Relaxed structures: P-3m1 ZrS2(0001) on P-3m1 CaMg2N2(0001)

1 cell of ZrS2(0001) on 1 of CaMg2N2(0001), with [1-210] along [11-20]; the film is strained by −4.2% and −4.2% in the plane and +4.7% along its normal. The learned potential PET-MAD placed the film on the substrate, for up to three pairs of terminations. DFT then relaxed up to 6 Å on each side of the interface, with the rest of the substrate held and the rest of the film rigid, and the same atoms of each slab alone.

The interface (3 Ca, 6 Mg, 6 N, 8 S and 4 Zr atoms), relaxed in r2SCAN+rVV10:
27
Lattice="3.5231 0 0 -1.7616 3.0511 0 0 0 53.76" pbc="T T F"
Mg 1.762 1.019 7.019
N 0.001 2.035 7.61
Ca 0.007 0.004 9.212
N 1.763 1.017 10.838
Mg 0.001 2.034 11.383
Mg 1.762 1.017 13.072
N 0 2.034 13.63
Ca 0 0 15.247
N 1.762 1.017 16.863
Mg 0 2.034 17.422
Mg 1.761 1.017 19.132
N 0.002 2.033 19.648
Ca -1.76 3.05 21.329
N 1.765 1.014 22.799
Mg 0.005 2.03 23.574
S 1.755 3.046 25.752
Zr -0.008 2.029 27.345
S 1.746 1.016 28.837
S 1.74 3.05 31.737
Zr -0.022 2.032 33.252
S 1.74 1.015 34.767
S 1.74 3.05 37.869
Zr -0.022 2.032 39.385
S 1.74 1.015 40.899
S 1.747 3.049 43.819
Zr -0.009 2.025 45.325
S 1.749 1.013 46.84

The strained slab of P-3m1 ZrS2(0001) alone (8 S and 4 Zr atoms), relaxed in r2SCAN+rVV10:
12
Lattice="3.5231 0 0 -1.7616 3.0511 0 0 0 34.56" pbc="T T F"
S 1.74 3.033 6.747
Zr -0.021 2.015 8.258
S 1.741 1 9.769
S 1.741 3.043 12.698
Zr -0.02 2.026 14.213
S 1.741 1.009 15.727
S 1.741 3.043 18.83
Zr -0.02 2.026 20.345
S 1.741 1.009 21.86
S 1.748 3.042 24.78
Zr -0.008 2.018 26.286
S 1.75 1.007 27.801
